Relaxed structures from a DFT study of the Σ51 (117)[1-10] symmetric tilt grain boundary in diamond-cubic Ge

They can include metastable forms and reference structures, such as a clean host or a free molecule. Learned potentials proposed many of the starting structures, and made any amorphous part.

One form of the boundary (Ge152), relaxed in r2SCAN:
152
Lattice="8.028 0 0 -2.007 14.3329 0 0 0 30.8869" pbc="T T T"
Ge -0.189 14.122 0.191
Ge 3.869 14.108 0.205
Ge 1.905 3.799 0.768
Ge 6.007 3.791 0.799
Ge 1.719 9.878 0.782
Ge 5.763 9.875 0.802
Ge 1.831 13.808 1.584
Ge 5.854 13.829 1.636
Ge 1.869 7.629 1.812
Ge 5.91 7.624 1.825
Ge 3.964 3.485 2.024
Ge -0.03 3.545 2.185
Ge 1.554 11.554 2.613
Ge 5.599 11.556 2.626
Ge 3.984 1.348 3.171
Ge -0.025 1.36 3.241
Ge 3.905 7.294 3.203
Ge -0.102 7.31 3.266
Ge 3.965 4.946 3.95
Ge 3.518 11.217 4.032
Ge -0.513 11.282 4.113
Ge -0.028 4.987 4.178
Ge 2.031 1.62 4.605
Ge 5.998 1.622 4.603
Ge 3.909 8.942 5.05
Ge -0.103 8.98 5.102
Ge 2.054 4.093 5.241
Ge 5.934 4.099 5.195
Ge 2.573 12.666 5.888
Ge -1.478 12.758 6.056
Ge 0.515 14.146 6.195
Ge 4.411 14.21 6.288
Ge 1.973 8.777 6.525
Ge 5.949 8.805 6.53
Ge 2.806 4.694 7.518
Ge 5.373 4.699 7.507
Ge 2.183 10.962 7.663
Ge 6.169 10.972 7.727
Ge 2.135 6.975 8.277
Ge 6.021 6.988 8.268
Ge 3.06 0.743 8.376
Ge 5.612 0.771 8.44
Ge 0.187 11.2 9.069
Ge 4.153 11.225 9.104
Ge 2.299 2.965 9.194
Ge 6.087 3.041 9.218
Ge 0.092 7.188 9.653
Ge 4.102 7.32 9.773
Ge 0.27 13.45 10.06
Ge 4.134 13.449 10.139
Ge 0.182 3.256 10.483
Ge 4.176 3.292 10.738
Ge 0.167 9.429 10.768
Ge 4.165 9.513 10.855
Ge -1.801 13.773 11.363
Ge 0.18 5.512 11.482
Ge 4.169 5.584 11.568
Ge 2.172 13.667 11.573
Ge 2.141 9.735 12.23
Ge 6.203 9.754 12.195
Ge 0.168 1.662 12.396
Ge 4.176 1.609 12.52
Ge 2.163 5.802 12.95
Ge 6.22 5.797 12.916
Ge 6.203 12.05 13.118
Ge 2.144 11.971 13.282
Ge 6.213 1.913 13.85
Ge 2.149 1.924 13.861
Ge 6.171 8.013 13.944
Ge 2.12 8.01 13.98
Ge 4.211 12.306 14.547
Ge 0.11 12.319 14.588
Ge 2.245 4.183 14.829
Ge 6.28 4.183 14.798
Ge 4.147 8.265 15.33
Ge 0.106 8.282 15.362
Ge 2.152 0.225 15.648
Ge 6.21 0.21 15.634
Ge 0.258 4.458 16.246
Ge 4.302 4.455 16.225
Ge 0.014 10.542 16.242
Ge 4.116 10.534 16.211
Ge 4.19 0.525 17.028
Ge 0.167 0.504 17.079
Ge 0.111 6.709 17.268
Ge 4.152 6.704 17.255
Ge 2.057 10.848 17.468
Ge 6.051 10.787 17.628
Ge 0.422 2.776 18.069
Ge 4.467 2.779 18.057
Ge 2.116 7.038 18.647
Ge 2.037 12.984 18.614
Ge 6.123 7.023 18.71
Ge 6.046 12.973 18.684
Ge 2.056 9.386 19.394
Ge 2.503 3.116 19.476
Ge 6.534 3.05 19.557
Ge 6.049 9.346 19.621
Ge 0.023 12.711 20.047
Ge 3.99 12.713 20.048
Ge 2.112 5.391 20.493
Ge 6.124 5.353 20.545
Ge 0.087 10.233 20.639
Ge 3.967 10.24 20.684
Ge 3.448 1.667 21.332
Ge 7.499 1.575 21.499
Ge 5.506 0.187 21.639
Ge 1.61 0.123 21.732
Ge 0.072 5.527 21.973
Ge 4.048 5.556 21.968
Ge 0.648 9.633 22.951
Ge 3.215 9.639 22.961
Ge 3.838 3.371 23.106
Ge -0.148 3.361 23.17
Ge 0 7.345 23.711
Ge 3.886 7.358 23.721
Ge 2.961 13.59 23.819
Ge 0.409 13.562 23.884
Ge 1.868 3.108 24.548
Ge 5.834 3.133 24.512
Ge 3.722 11.368 24.637
Ge -0.066 11.292 24.662
Ge 5.929 7.145 25.096
Ge 1.919 7.012 25.217
Ge 5.751 0.883 25.503
Ge 1.887 0.884 25.582
Ge 5.839 11.077 25.926
Ge 5.854 4.903 26.211
Ge 1.845 11.04 26.181
Ge 1.856 4.82 26.298
Ge 7.822 0.56 26.806
Ge 5.841 8.821 26.925
Ge 3.849 0.666 27.017
Ge 1.852 8.749 27.011
Ge -0.182 4.579 27.639
Ge 3.88 4.598 27.674
Ge 5.853 12.671 27.839
Ge 1.845 12.724 27.963
Ge -0.199 8.535 28.359
Ge 3.858 8.531 28.393
Ge -0.182 2.283 28.561
Ge 3.877 2.361 28.725
Ge -0.192 12.42 29.293
Ge 3.872 12.409 29.304
Ge -0.15 6.319 29.387
Ge 3.901 6.323 29.424
Ge 1.81 2.027 29.991
Ge 5.911 2.014 30.031
Ge -0.259 10.15 30.241
Ge 3.776 10.149 30.272
Ge 1.874 6.068 30.773
Ge 5.915 6.05 30.805

One form of the boundary (Ge152), relaxed in r2SCAN:
152
Lattice="8.028 0 0 2.007 14.3329 0 0 0 30.8871" pbc="T T T"
Ge 4.165 1.922 0.017
Ge 8.216 1.92 0.002
Ge 4.152 11.981 0.595
Ge 8.21 12.046 0.751
Ge 4.214 5.791 0.932
Ge 8.187 5.815 0.931
Ge 6.197 1.617 1.361
Ge 2.166 1.658 1.45
Ge 4.152 9.739 1.643
Ge 8.21 9.751 1.669
Ge 2.169 5.596 2.304
Ge 4.177 13.679 2.308
Ge 6.198 5.508 2.373
Ge 8.229 13.774 2.497
Ge 6.175 9.505 3.015
Ge 2.175 9.44 3.101
Ge 6.225 3.174 3.231
Ge 2.163 3.379 3.275
Ge 6.139 13.447 3.734
Ge 2.272 13.47 3.816
Ge 6.115 7.31 4.101
Ge 2.103 7.194 4.206
Ge 4.202 3.017 4.61
Ge 8.21 2.989 4.713
Ge 2.191 11.214 4.798
Ge 6.162 11.219 4.765
Ge 3.615 0.783 5.429
Ge 1.042 0.775 5.504
Ge 4.145 6.969 5.59
Ge 8.034 6.974 5.599
Ge 8.177 10.96 6.14
Ge 4.187 10.965 6.205
Ge 4.802 4.675 6.338
Ge 7.391 4.676 6.361
Ge 3.977 8.776 7.34
Ge 7.963 8.794 7.337
Ge 6.431 14.206 7.574
Ge 2.513 14.147 7.675
Ge 8.557 12.746 7.808
Ge 4.583 12.672 7.979
Ge 4.054 4.089 8.624
Ge 7.944 4.091 8.675
Ge 5.919 8.935 8.81
Ge 1.905 8.98 8.771
Ge 4.021 1.621 9.253
Ge 8.02 1.611 9.276
Ge 1.978 4.987 9.692
Ge 5.531 11.21 9.827
Ge 9.518 11.283 9.759
Ge 5.969 4.937 9.912
Ge 1.9 7.309 10.605
Ge 5.986 1.336 10.665
Ge 1.985 1.365 10.659
Ge 5.914 7.288 10.657
Ge 3.569 11.556 11.24
Ge 7.601 11.548 11.253
Ge 1.975 3.555 11.694
Ge 5.972 3.466 11.831
Ge 3.878 7.625 12.048
Ge 7.911 7.619 12.047
Ge 3.848 13.818 12.256
Ge 7.846 13.814 12.259
Ge 3.921 3.784 13.093
Ge 8.004 3.796 13.076
Ge 3.728 9.878 13.071
Ge 7.765 9.867 13.074
Ge 5.854 14.119 13.682
Ge 9.863 14.109 13.657
Ge 3.888 6.048 13.96
Ge 7.911 6.061 13.967
Ge 1.757 10.142 14.504
Ge 5.771 10.151 14.486
Ge 7.914 2.012 14.726
Ge 3.819 2.022 14.768
Ge 5.881 6.329 15.343
Ge 1.881 6.307 15.351
Ge 1.819 12.413 15.446
Ge 5.87 12.411 15.46
Ge 5.883 2.352 16.038
Ge 1.825 2.287 16.194
Ge 1.848 8.518 16.375
Ge 5.821 8.542 16.376
Ge 3.838 12.716 16.805
Ge 7.869 12.675 16.894
Ge 1.825 4.582 17.113
Ge 5.883 4.594 17.087
Ge 7.866 8.737 17.748
Ge 5.858 0.654 17.751
Ge 3.837 8.825 17.816
Ge 1.806 0.558 17.94
Ge 3.86 4.828 18.458
Ge 7.86 4.893 18.545
Ge 7.872 10.954 18.718
Ge 3.81 11.159 18.674
Ge 3.897 0.886 19.178
Ge 7.763 0.863 19.26
Ge 3.92 7.023 19.544
Ge 7.932 7.139 19.65
Ge 5.833 11.316 20.053
Ge 3.873 3.114 20.209
Ge 7.844 3.119 20.241
Ge 1.825 11.344 20.157
Ge 6.42 13.55 20.873
Ge 8.993 13.558 20.947
Ge 2.001 7.359 21.043
Ge 5.89 7.364 21.033
Ge 1.858 3.372 21.583
Ge 5.848 3.368 21.648
Ge 2.644 9.657 21.805
Ge 5.233 9.658 21.782
Ge 2.072 5.539 22.781
Ge 6.058 5.557 22.784
Ge 3.604 0.127 23.017
Ge 7.522 0.186 23.119
Ge 1.478 1.587 23.252
Ge 5.452 1.661 23.423
Ge 2.091 10.242 24.119
Ge 5.981 10.244 24.068
Ge 8.13 5.353 24.215
Ge 4.116 5.398 24.254
Ge 2.015 12.722 24.72
Ge 6.014 12.712 24.696
Ge 8.057 9.346 25.136
Ge 0.517 3.05 25.203
Ge 4.504 3.123 25.271
Ge 4.066 9.396 25.356
Ge 8.135 7.024 26.048
Ge 4.121 7.045 26.101
Ge 4.049 12.997 26.109
Ge 8.05 12.968 26.102
Ge 2.434 2.784 26.696
Ge 6.466 2.777 26.684
Ge 8.06 10.778 27.137
Ge 4.063 10.867 27.274
Ge 2.124 6.714 27.491
Ge 6.157 6.708 27.491
Ge 2.189 0.519 27.703
Ge 6.188 0.515 27.7
Ge 2.27 4.465 28.517
Ge 6.307 4.455 28.515
Ge 2.031 10.537 28.52
Ge 6.114 10.549 28.537
Ge 0.172 0.224 29.1
Ge 4.181 0.214 29.126
Ge 2.124 8.272 29.41
Ge 6.147 8.284 29.403
Ge 4.264 4.182 29.93
Ge 8.278 4.191 29.947
Ge 2.121 12.321 30.169
Ge 6.216 12.311 30.211
Ge 4.154 8.004 30.786
Ge 8.154 8.026 30.795

One form of the boundary (Ge152), relaxed in r2SCAN:
152
Lattice="8.028 0 0 -2.007 14.3329 0 0 0 30.7423" pbc="T T T"
Ge 4.47 2.303 0.022
Ge 0.389 12.439 0.685
Ge 4.451 12.438 0.721
Ge 0.38 6.323 0.806
Ge 4.431 6.309 0.818
Ge 2.426 2.018 1.375
Ge 6.474 1.992 1.391
Ge 0.405 10.163 1.61
Ge 4.459 10.169 1.668
Ge 2.391 6.025 2.166
Ge 6.421 6.055 2.208
Ge 0.412 14.139 2.495
Ge 4.458 14.125 2.521
Ge 2.414 9.857 3
Ge 2.43 3.764 3.073
Ge 6.493 3.765 3.053
Ge 6.487 9.914 3.092
Ge 2.437 13.814 3.904
Ge 2.296 7.622 4.039
Ge -1.566 13.877 3.957
Ge 6.338 7.655 4.078
Ge 4.476 3.441 4.34
Ge 0.435 3.512 4.457
Ge 2.462 11.5 4.815
Ge -1.45 11.603 4.938
Ge 4.281 7.302 5.42
Ge 0.275 7.336 5.496
Ge 4.543 1.323 5.564
Ge 0.519 1.369 5.627
Ge 4.349 4.991 6.191
Ge 4.495 11.149 6.167
Ge 0.285 5.037 6.392
Ge 0.581 11.264 6.405
Ge 2.593 1.721 6.983
Ge 6.551 1.768 6.997
Ge 4.084 8.906 7.262
Ge 0.082 8.967 7.341
Ge 2.358 4.191 7.384
Ge 6.242 4.214 7.546
Ge 4.432 12.478 8.198
Ge 1.839 12.497 8.287
Ge 2.016 8.739 8.772
Ge 5.976 8.764 8.762
Ge 7.117 0.395 8.949
Ge 3.212 0.414 8.996
Ge 2.633 4.69 9.734
Ge 5.219 4.715 9.796
Ge 5.501 10.929 9.868
Ge 1.633 10.839 10.034
Ge 1.242 0.7 10.345
Ge 5.262 0.811 10.439
Ge 1.896 6.945 10.495
Ge 5.77 7.003 10.55
Ge -0.48 11.215 11.232
Ge 1.665 2.978 11.316
Ge 3.603 11.141 11.419
Ge 5.584 3 11.502
Ge -0.215 7.202 11.889
Ge 3.764 7.312 12.026
Ge -0.529 13.457 12.227
Ge 3.481 13.46 12.235
Ge -0.348 3.308 12.754
Ge 3.578 3.209 12.892
Ge -0.396 9.455 12.962
Ge 3.629 9.472 13.164
Ge 1.499 13.726 13.629
Ge 5.514 13.747 13.603
Ge -0.364 5.552 13.731
Ge 3.613 5.522 13.757
Ge 5.676 9.742 14.45
Ge 1.566 9.753 14.442
Ge 7.636 1.645 14.617
Ge 3.587 1.591 14.723
Ge 5.634 5.796 15.125
Ge 1.601 5.802 15.175
Ge 1.551 12.029 15.393
Ge 5.593 12.045 15.357
Ge 1.57 1.895 16.092
Ge 5.632 1.894 16.057
Ge 1.59 8.024 16.19
Ge 5.641 8.01 16.177
Ge 3.595 12.315 16.746
Ge -0.453 12.341 16.762
Ge 1.562 4.164 17.039
Ge 5.616 4.17 16.981
Ge 3.63 8.308 17.537
Ge -0.4 8.278 17.579
Ge 1.563 0.208 17.892
Ge 5.609 0.194 17.866
Ge 3.607 4.476 18.371
Ge -0.472 10.567 18.424
Ge 3.591 10.568 18.444
Ge -0.466 4.419 18.464
Ge 3.584 0.519 19.275
Ge 7.587 0.456 19.328
Ge -0.317 6.678 19.449
Ge 3.725 6.711 19.411
Ge 1.545 10.892 19.711
Ge 5.586 10.82 19.828
Ge 3.559 2.833 20.186
Ge 7.471 2.73 20.31
Ge 1.74 7.031 20.791
Ge 5.746 6.997 20.867
Ge 1.478 13.01 20.935
Ge 5.502 12.964 20.999
Ge 1.526 3.184 21.538
Ge 1.672 9.342 21.562
Ge 5.44 3.068 21.776
Ge 5.736 9.295 21.763
Ge -0.53 12.565 22.368
Ge 3.428 12.612 22.354
Ge 1.937 5.426 22.633
Ge 5.939 5.366 22.712
Ge 3.663 10.142 22.755
Ge -0.221 10.119 22.918
Ge 1.589 1.855 23.569
Ge 4.182 1.836 23.658
Ge 0.045 5.569 24.133
Ge 4.005 5.593 24.144
Ge -1.096 13.938 24.32
Ge 2.809 13.918 24.368
Ge 3.388 9.643 25.106
Ge 0.52 3.404 25.239
Ge 0.802 9.618 25.167
Ge 4.388 3.494 25.405
Ge 4.779 13.633 25.716
Ge 0.759 13.521 25.81
Ge 0.251 7.329 25.921
Ge 4.125 7.388 25.866
Ge 6.501 3.117 26.603
Ge 4.356 11.355 26.688
Ge 2.418 3.192 26.79
Ge 0.437 11.333 26.873
Ge 6.236 7.131 27.26
Ge 2.257 7.021 27.397
Ge 2.54 0.873 27.606
Ge 6.55 0.876 27.598
Ge 6.369 11.025 28.125
Ge 6.417 4.878 28.333
Ge 2.443 11.124 28.263
Ge 2.392 4.861 28.535
Ge 0.507 0.586 28.974
Ge 4.522 0.606 29
Ge 2.408 8.811 29.128
Ge 6.385 8.781 29.103
Ge 0.345 4.591 29.821
Ge 4.455 4.58 29.813
Ge -1.615 12.688 29.988
Ge 2.434 12.742 30.095
Ge 0.387 8.537 30.496
Ge 4.42 8.531 30.546
Ge 0.428 2.288 30.728

One form of the boundary (Ge152), relaxed in r2SCAN:
152
Lattice="8.028 0 0 2.007 14.3329 0 0 0 30.8308" pbc="T T T"
Ge 4.034 8.663 0.235
Ge 8.001 8.674 0.246
Ge 4.06 2.468 0.508
Ge 7.987 2.454 0.523
Ge 4.029 12.558 1.102
Ge 8.012 12.592 1.192
Ge 4.045 6.456 1.281
Ge 8 6.459 1.288
Ge 2.014 2.13 1.808
Ge 6.019 2.189 1.976
Ge 4.038 10.313 2.084
Ge 8.003 10.32 2.106
Ge 2.01 6.26 2.609
Ge 6.02 6.132 2.717
Ge 4.018 14.214 2.888
Ge 8.023 14.286 3.036
Ge 2.011 3.97 3.381
Ge 6.015 10.016 3.547
Ge 2.012 10.119 3.466
Ge 6.021 3.889 3.741
Ge 2.066 13.971 4.386
Ge 5.959 13.957 4.392
Ge 2.011 7.898 4.46
Ge 6.019 7.745 4.562
Ge 3.857 3.646 4.904
Ge 8.189 3.65 4.9
Ge 2.023 11.69 5.408
Ge 6.001 11.671 5.419
Ge 0.68 1.482 5.922
Ge 3.332 1.477 5.926
Ge 3.962 7.502 5.91
Ge 8.081 7.498 5.902
Ge 3.293 5.262 6.664
Ge 8.753 5.262 6.662
Ge 4.012 11.431 7.141
Ge 8.027 11.428 7.116
Ge 8.036 8.99 7.847
Ge 7.342 1.872 7.948
Ge 4.005 8.99 7.863
Ge 4.695 1.877 7.952
Ge 1.989 12.329 8.614
Ge 6.035 12.351 8.611
Ge 4.032 4.143 8.735
Ge 8.011 4.138 8.729
Ge 2 8.615 9.272
Ge 6.027 8.649 9.261
Ge 4.091 0.245 9.647
Ge 7.946 0.23 9.638
Ge 2.005 4.415 10.123
Ge 6.024 4.653 10.091
Ge 2.001 10.745 10.481
Ge 6.027 10.773 10.477
Ge 2 0.616 10.904
Ge 2.003 6.775 10.971
Ge 6.026 6.903 11.04
Ge 6.024 0.528 11.114
Ge 4.01 11.038 11.828
Ge 6.029 2.88 11.894
Ge 8.03 11.04 11.855
Ge 2.001 2.833 11.968
Ge 3.992 7.102 12.427
Ge 8.052 7.103 12.446
Ge 4.007 13.305 12.733
Ge 8.032 13.248 12.908
Ge 4.025 3.117 13.314
Ge 8.021 3.139 13.338
Ge 3.998 9.304 13.552
Ge 8.037 9.304 13.572
Ge 4.014 5.387 14.229
Ge 2.054 13.58 14.189
Ge 5.972 13.561 14.172
Ge 8.035 5.413 14.269
Ge 6.007 9.588 14.942
Ge 2.014 9.606 14.964
Ge 3.999 1.469 15.153
Ge 8.042 1.494 15.18
Ge 2.034 5.659 15.661
Ge 6.001 5.67 15.65
Ge 2.048 11.879 15.939
Ge 5.975 11.864 15.923
Ge 6.006 1.775 16.518
Ge 2.023 1.741 16.608
Ge 2.035 7.874 16.703
Ge 5.99 7.877 16.697
Ge 8.021 12.203 17.224
Ge 4.016 12.143 17.391
Ge 2.032 4.013 17.522
Ge 5.997 4.019 17.499
Ge 8.025 8.073 18.025
Ge 4.015 8.201 18.133
Ge 6.017 0.119 18.303
Ge 2.012 0.047 18.451
Ge 8.024 10.362 18.797
Ge 8.023 4.214 18.882
Ge 4.02 4.317 18.963
Ge 4.014 10.444 19.156
Ge 4.076 0.376 19.807
Ge 7.969 0.362 19.801
Ge 8.024 6.435 19.876
Ge 4.016 6.588 19.977
Ge 1.846 10.683 20.316
Ge 6.178 10.687 20.32
Ge 8.013 2.643 20.823
Ge 4.034 2.662 20.834
Ge 1.954 6.835 21.317
Ge 6.073 6.831 21.326
Ge 6.703 12.856 21.341
Ge 9.355 12.851 21.338
Ge 1.282 9.071 22.077
Ge 6.742 9.071 22.079
Ge 2.008 2.905 22.531
Ge 6.023 2.902 22.556
Ge 1.999 5.343 23.262
Ge 6.03 5.343 23.279
Ge 2.693 12.461 23.364
Ge 5.34 12.456 23.368
Ge 4 1.982 24.027
Ge 8.046 2.004 24.029
Ge 2.024 10.195 24.145
Ge 6.003 10.19 24.15
Ge 4.008 5.684 24.676
Ge 8.035 5.718 24.687
Ge 2.089 14.103 25.053
Ge 5.944 14.088 25.062
Ge 4.011 9.68 25.507
Ge 8.03 9.918 25.539
Ge 4.008 3.56 25.893
Ge 8.034 3.588 25.896
Ge 8.035 13.717 26.32
Ge 8.032 7.558 26.386
Ge 4.009 7.43 26.455
Ge 4.011 13.805 26.529
Ge 6.025 3.295 27.244
Ge 2.005 3.292 27.271
Ge 4.006 11.452 27.309
Ge 8.034 11.5 27.383
Ge 6.043 7.231 27.843
Ge 1.983 7.23 27.861
Ge 6.028 1.028 28.148
Ge 2.003 1.085 28.323
Ge 6.011 11.216 28.73
Ge 2.014 11.194 28.753
Ge 1.998 5.029 28.988
Ge 6.037 5.029 28.968
Ge 4.063 0.772 29.587
Ge 7.981 0.753 29.604
Ge 6.021 8.946 29.644
Ge 2 8.92 29.685
Ge 4.028 4.744 30.358
Ge 8.021 4.727 30.379
Ge 1.993 12.839 30.595
Ge 6.036 12.863 30.569
